Relaxed structures: P-62m TaN(10-10) on P-3m1 Ni2In3(10-10)

3 cells of TaN(10-10) on 2 of Ni2In3(10-10), with [1-210] along [0001]; the film is strained by +1.4% and +0.4% in the plane and −0.7% along its normal. The learned potential PET-MAD placed the film on the substrate, for up to three pairs of terminations. DFT then relaxed up to 6 Å on each side of the interface, with the rest of the substrate held and the rest of the film rigid, and the same atoms of each slab alone.

The interface (24 In, 27 N, 16 Ni and 27 Ta atoms), relaxed in r2SCAN+rVV10:
94
Lattice="0 5.2639 0 -8.7541 0 0 0 0 40.96" pbc="T T F"
In -6.562 4.986 6.678
In -2.185 4.986 6.678
In -4.379 1.887 7.834
In -0.002 1.887 7.834
Ni -8.751 4.534 7.956
Ni -4.374 4.534 7.956
Ni -6.565 0.733 9.217
Ni -2.188 0.733 9.217
In -6.565 3.366 9.273
In -2.188 3.366 9.273
In -4.377 0.034 10.471
In 0.001 0.034 10.471
In -6.567 1.847 11.761
In -2.19 1.847 11.761
Ni -6.564 4.503 11.753
Ni -2.187 4.503 11.753
Ni -4.377 0.744 12.998
Ni 0 0.744 12.998
In -4.377 3.402 12.998
In 0 3.402 12.998
In -6.566 0 14.262
In -2.189 0 14.262
In -4.377 1.862 15.525
In 0 1.862 15.525
Ni -4.377 4.52 15.525
Ni 0 4.52 15.525
In -2.189 3.449 16.731
Ni -6.567 0.721 16.771
Ni -2.19 0.775 16.79
In -6.566 3.353 16.906
In -8.718 0.026 18.018
In -4.417 0.025 18.018
In -2.194 1.994 19.176
Ni -2.192 4.607 19.285
Ni -6.568 4.489 19.353
In -6.569 1.77 19.614
Ni -4.024 0.728 20.473
Ni -0.365 0.728 20.471
In -4.337 3.488 20.62
In -0.047 3.488 20.616
Ta -2.198 1.024 22.345
Ta -7.976 1.052 22.539
Ta -5.176 1.051 22.538
N -2.199 2.925 22.637
N -8.027 3 22.667
N -5.125 2.999 22.667
Ta -3.646 3.523 24.017
Ta -0.752 3.523 24.017
Ta -6.576 3.559 24.037
N -2.199 5.194 24.139
N -8.051 5.163 24.241
N -5.1 5.163 24.241
N -8.038 2.507 25.279
N -5.114 2.507 25.279
N -2.199 2.506 25.269
Ta -6.576 0.921 25.494
Ta -3.655 0.919 25.48
Ta -0.743 0.919 25.48
N -8.041 0.333 26.987
N -5.111 0.333 26.987
N -2.199 0.332 26.977
Ta -8.039 3.548 27.002
Ta -5.113 3.548 27.003
Ta -2.199 3.546 26.997
Ta -6.576 0.895 28.476
Ta -3.658 0.895 28.476
Ta -0.74 0.895 28.476
N -8.035 2.487 28.735
N -5.117 2.487 28.735
N -2.199 2.487 28.735
N -8.035 5.118 29.702
N -5.117 5.118 29.702
N -2.199 5.118 29.702
Ta -6.576 3.526 29.972
Ta -3.658 3.526 29.972
Ta -0.739 3.526 29.972
Ta -8.035 0.904 31.441
Ta -5.117 0.904 31.441
Ta -2.199 0.904 31.441
N -8.032 2.96 31.475
N -5.114 2.96 31.475
N -2.196 2.96 31.475
Ta -6.573 3.579 32.962
Ta -3.655 3.579 32.962
Ta -0.737 3.579 32.962
N -8.033 5.175 33.299
N -5.115 5.175 33.299
N -2.197 5.175 33.299
Ta -6.576 1.133 34.2
Ta -3.658 1.133 34.2
Ta -0.74 1.133 34.2
N -8.03 2.59 34.237
N -5.112 2.59 34.237
N -2.194 2.59 34.237

The strained slab of P-62m TaN(10-10) alone (27 N and 27 Ta atoms), relaxed in r2SCAN+rVV10:
54
Lattice="0 5.2639 0 -8.7541 0 0 0 0 25.6" pbc="T T F"
Ta -8.041 1.033 6.972
Ta -5.123 1.033 6.972
Ta -2.205 1.033 6.972
N -8.041 2.941 7.065
N -5.123 2.941 7.065
N -2.205 2.941 7.065
Ta -6.582 3.53 8.419
Ta -3.664 3.53 8.419
Ta -0.746 3.53 8.419
N -8.041 5.191 8.655
N -5.123 5.191 8.655
N -2.205 5.191 8.655
N -8.041 2.524 9.709
N -5.123 2.524 9.709
N -2.205 2.524 9.709
Ta -6.582 0.932 9.928
Ta -3.664 0.932 9.928
Ta -0.746 0.932 9.928
N -8.042 0.352 11.421
N -5.124 0.352 11.421
N -2.205 0.352 11.421
Ta -8.041 3.565 11.434
Ta -5.123 3.565 11.434
Ta -2.205 3.565 11.434
Ta -6.583 0.92 12.913
Ta -3.665 0.92 12.913
Ta -0.747 0.92 12.913
N -8.042 2.512 13.172
N -5.124 2.512 13.172
N -2.206 2.512 13.172
N -8.042 5.144 14.139
N -5.124 5.144 14.139
N -2.206 5.144 14.139
Ta -6.582 3.551 14.409
Ta -3.664 3.551 14.409
Ta -0.746 3.551 14.409
Ta -8.041 0.929 15.878
Ta -5.123 0.929 15.878
Ta -2.205 0.929 15.878
N -8.039 2.986 15.912
N -5.121 2.986 15.912
N -2.203 2.986 15.912
Ta -6.58 3.604 17.399
Ta -3.662 3.604 17.399
Ta -0.743 3.604 17.399
N -8.04 5.201 17.736
N -5.122 5.201 17.736
N -2.204 5.201 17.736
Ta -6.582 1.159 18.637
Ta -3.664 1.159 18.637
Ta -0.746 1.159 18.637
N -8.037 2.615 18.674
N -5.119 2.615 18.674
N -2.201 2.615 18.674

The interface (24 In, 27 N, 16 Ni and 27 Ta atoms), relaxed in r2SCAN+rVV10:
94
Lattice="0 5.2639 0 -8.7541 0 0 0 0 40.96" pbc="T T F"
In -6.562 4.986 6.663
In -2.185 4.986 6.663
In -4.379 1.887 7.82
In -0.002 1.887 7.82
Ni -8.751 4.534 7.942
Ni -4.374 4.534 7.942
Ni -6.565 0.733 9.204
Ni -2.188 0.733 9.204
In -6.565 3.366 9.259
In -2.188 3.366 9.259
In -4.377 0.034 10.457
In 0.001 0.034 10.457
In -6.567 1.847 11.747
In -2.19 1.847 11.747
Ni -6.564 4.503 11.739
Ni -2.187 4.503 11.739
Ni -4.377 0.744 12.984
Ni 0 0.744 12.984
In -4.377 3.402 12.984
In 0 3.402 12.984
In -6.566 0 14.248
In -2.189 0 14.248
In -4.377 1.862 15.511
In 0 1.862 15.511
Ni -4.377 4.52 15.511
Ni 0 4.52 15.511
In -2.189 3.44 16.734
Ni -6.566 0.747 16.75
Ni -2.189 0.779 16.783
In -6.566 3.376 16.899
In -8.715 5.253 17.976
In -4.417 5.253 17.976
In -2.19 1.95 19.221
Ni -2.19 4.646 19.372
In -6.567 1.841 19.604
Ni -6.566 4.561 19.552
Ni -4.221 0.807 20.35
Ni -0.16 0.808 20.349
In -4.267 3.42 20.531
In -0.113 3.42 20.531
Ta -2.194 0.356 22.286
Ta -8.036 0.344 22.497
Ta -5.107 0.343 22.496
N -6.572 4.1 22.739
N -3.658 4.066 22.708
N -0.732 4.066 22.708
N -6.571 1.494 23.531
N -3.628 1.451 23.553
N -0.761 1.452 23.554
Ta -8.024 3.04 23.907
Ta -5.119 3.04 23.907
Ta -2.195 3.03 23.894
Ta -6.572 0.407 25.325
Ta -3.644 0.405 25.331
Ta -0.746 0.405 25.331
N -6.572 3.614 25.395
N -3.652 3.61 25.381
N -0.738 3.61 25.381
Ta -8.032 3.019 26.865
Ta -5.112 3.019 26.865
Ta -2.195 3.023 26.863
N -6.572 1.42 27.103
N -3.653 1.423 27.106
N -0.737 1.423 27.106
N -6.572 4.063 28.077
N -3.654 4.063 28.077
N -0.736 4.063 28.077
Ta -8.031 0.391 28.336
Ta -5.113 0.391 28.336
Ta -2.195 0.391 28.336
N -6.57 0.967 29.841
N -3.652 0.967 29.841
N -0.734 0.967 29.841
Ta -6.57 3 29.817
Ta -3.652 3 29.817
Ta -0.734 3 29.817
Ta -8.028 0.375 31.327
Ta -5.11 0.375 31.327
Ta -2.192 0.375 31.327
N -6.569 4.039 31.537
N -3.651 4.039 31.537
N -0.733 4.039 31.537
N -6.568 1.379 32.626
N -3.65 1.379 32.626
N -0.732 1.379 32.626
Ta -8.027 3.058 32.844
Ta -5.109 3.058 32.844
Ta -2.191 3.058 32.844
N -6.569 3.692 34.191
N -3.651 3.692 34.191
N -0.733 3.692 34.191
Ta -6.564 0.312 34.323
Ta -3.646 0.312 34.323
Ta -0.728 0.312 34.323

The strained slab of P-62m TaN(10-10) alone (27 N and 27 Ta atoms), relaxed in r2SCAN+rVV10:
54
Lattice="0 5.2639 0 -8.7541 0 0 0 0 25.6" pbc="T T F"
Ta -8.035 0.222 6.919
Ta -5.117 0.222 6.919
Ta -2.199 0.222 6.919
N -6.575 4.024 7.049
N -3.657 4.024 7.049
N -0.739 4.024 7.049
N -6.575 1.413 7.881
N -3.657 1.413 7.881
N -0.739 1.413 7.882
Ta -8.034 2.967 8.242
Ta -5.116 2.967 8.242
Ta -2.198 2.967 8.242
Ta -6.575 0.351 9.69
Ta -3.657 0.351 9.69
Ta -0.739 0.351 9.69
N -6.575 3.56 9.727
N -3.657 3.56 9.727
N -0.739 3.56 9.727
Ta -8.034 2.969 11.214
Ta -5.116 2.969 11.214
Ta -2.198 2.969 11.214
N -6.575 1.373 11.456
N -3.657 1.373 11.456
N -0.739 1.373 11.456
N -6.575 4.01 12.426
N -3.657 4.01 12.426
N -0.739 4.01 12.426
Ta -8.034 0.339 12.686
Ta -5.116 0.339 12.686
Ta -2.198 0.339 12.686
N -6.573 0.914 14.19
N -3.655 0.914 14.19
N -0.737 0.914 14.19
Ta -6.574 2.947 14.166
Ta -3.656 2.947 14.166
Ta -0.738 2.947 14.166
Ta -8.031 0.323 15.677
Ta -5.113 0.323 15.677
Ta -2.195 0.323 15.677
N -6.572 3.986 15.886
N -3.654 3.986 15.886
N -0.736 3.986 15.886
N -6.572 1.326 16.976
N -3.654 1.326 16.976
N -0.736 1.326 16.976
Ta -8.03 3.005 17.194
Ta -5.112 3.005 17.194
Ta -2.194 3.005 17.194
N -6.572 3.64 18.541
N -3.654 3.64 18.541
N -0.736 3.64 18.541
Ta -6.567 0.26 18.672
Ta -3.649 0.26 18.672
Ta -0.731 0.26 18.672

The interface (24 In, 27 N, 16 Ni and 27 Ta atoms), relaxed in r2SCAN+rVV10:
94
Lattice="0 5.2639 0 -8.7541 0 0 0 0 40.96" pbc="T T F"
In -6.562 4.986 6.544
In -2.185 4.986 6.544
In -4.379 1.887 7.7
In -0.002 1.887 7.7
Ni -8.751 4.534 7.823
Ni -4.374 4.534 7.823
Ni -6.565 0.733 9.084
Ni -2.188 0.733 9.084
In -6.565 3.366 9.139
In -2.188 3.366 9.139
In -4.377 0.034 10.337
In 0.001 0.034 10.337
In -6.567 1.847 11.628
In -2.19 1.847 11.628
Ni -6.564 4.503 11.62
Ni -2.187 4.503 11.62
Ni -4.377 0.744 12.865
Ni 0 0.744 12.865
In -4.377 3.402 12.865
In 0 3.402 12.865
In -6.566 0 14.128
In -2.189 0 14.128
In -4.377 1.862 15.392
In 0 1.862 15.392
Ni -4.377 4.52 15.392
Ni 0 4.52 15.392
Ni -6.566 0.708 16.6
Ni -2.189 0.75 16.594
In -2.188 3.451 16.558
In -6.566 3.34 16.805
In -8.682 5.238 17.903
In -4.449 5.238 17.903
In -2.189 1.956 18.906
Ni -2.189 4.561 19.217
In -6.566 1.789 19.642
Ni -6.565 4.506 19.936
Ni -4.003 0.767 20.249
Ni -0.376 0.768 20.249
In -4.207 3.399 20.552
In -0.17 3.399 20.551
N -3.66 1.511 22.018
N -0.719 1.511 22.018
N -6.566 1.567 22.158
Ta -2.189 0.112 22.253
Ta -7.977 0.148 22.391
Ta -5.155 0.148 22.391
Ta -3.63 2.684 23.678
Ta -0.749 2.684 23.678
Ta -6.566 2.662 23.762
N -6.566 4.691 23.829
N -3.639 4.73 23.773
N -0.74 4.73 23.773
Ta -2.189 0.029 25.243
Ta -8.032 0.013 25.277
Ta -5.101 0.013 25.277
N -6.566 1.618 25.515
N -3.643 1.641 25.473
N -0.736 1.641 25.473
N -6.566 4.236 26.492
N -3.639 4.246 26.478
N -0.74 4.246 26.478
Ta -8.03 2.652 26.728
Ta -5.103 2.652 26.728
Ta -2.189 2.655 26.717
Ta -6.567 0.027 28.22
Ta -3.648 0.027 28.22
Ta -0.731 0.027 28.22
N -6.566 2.08 28.22
N -3.648 2.08 28.22
N -0.73 2.08 28.22
Ta -8.025 2.653 29.724
Ta -5.107 2.653 29.724
Ta -2.189 2.653 29.724
N -6.566 4.251 29.957
N -3.647 4.251 29.957
N -0.729 4.251 29.957
N -6.566 1.635 30.982
N -3.648 1.635 30.982
N -0.73 1.635 30.982
Ta -8.024 0.023 31.181
Ta -5.106 0.023 31.181
Ta -2.187 0.023 31.181
N -6.562 4.721 32.683
N -3.644 4.721 32.683
N -0.726 4.721 32.683
Ta -6.565 2.686 32.756
Ta -3.647 2.686 32.756
Ta -0.729 2.686 32.756
Ta -8.02 0.252 34.026
Ta -5.102 0.252 34.026
Ta -2.184 0.252 34.026
N -6.562 1.568 34.391
N -3.643 1.568 34.391
N -0.726 1.568 34.391

The strained slab of P-62m TaN(10-10) alone (27 N and 27 Ta atoms), relaxed in r2SCAN+rVV10:
54
Lattice="0 5.2639 0 -8.7541 0 0 0 0 25.6" pbc="T T F"
N -6.57 1.215 6.535
N -3.652 1.215 6.535
N -0.734 1.215 6.535
Ta -8.029 0.036 7.027
Ta -5.111 0.036 7.027
Ta -2.193 0.036 7.027
Ta -6.57 2.472 8.22
Ta -3.652 2.472 8.22
Ta -0.734 2.472 8.22
N -6.57 4.504 8.412
N -3.652 4.504 8.412
N -0.734 4.504 8.412
Ta -8.029 5.114 9.861
Ta -5.111 5.114 9.861
Ta -2.193 5.114 9.861
N -6.57 1.494 10.035
N -3.652 1.494 10.035
N -0.734 1.494 10.035
N -6.57 4.077 11.069
N -3.652 4.077 11.069
N -0.734 4.077 11.069
Ta -8.029 2.491 11.301
Ta -5.111 2.491 11.301
Ta -2.193 2.491 11.301
N -6.57 1.92 12.799
N -3.652 1.92 12.799
N -0.734 1.92 12.799
Ta -6.57 5.13 12.799
Ta -3.652 5.13 12.799
Ta -0.734 5.13 12.799
Ta -8.029 2.492 14.303
Ta -5.111 2.492 14.303
Ta -2.192 2.492 14.303
N -6.569 4.09 14.536
N -3.651 4.09 14.536
N -0.733 4.09 14.536
N -6.569 1.474 15.561
N -3.651 1.474 15.561
N -0.733 1.474 15.561
Ta -8.027 5.126 15.76
Ta -5.109 5.126 15.76
Ta -2.191 5.126 15.76
Ta -6.569 2.525 17.336
Ta -3.651 2.525 17.336
Ta -0.733 2.525 17.336
N -6.566 4.56 17.262
N -3.648 4.56 17.262
N -0.73 4.56 17.262
Ta -8.024 0.091 18.606
Ta -5.106 0.091 18.606
Ta -2.188 0.091 18.606
N -6.565 1.407 18.97
N -3.647 1.407 18.97
N -0.729 1.407 18.97
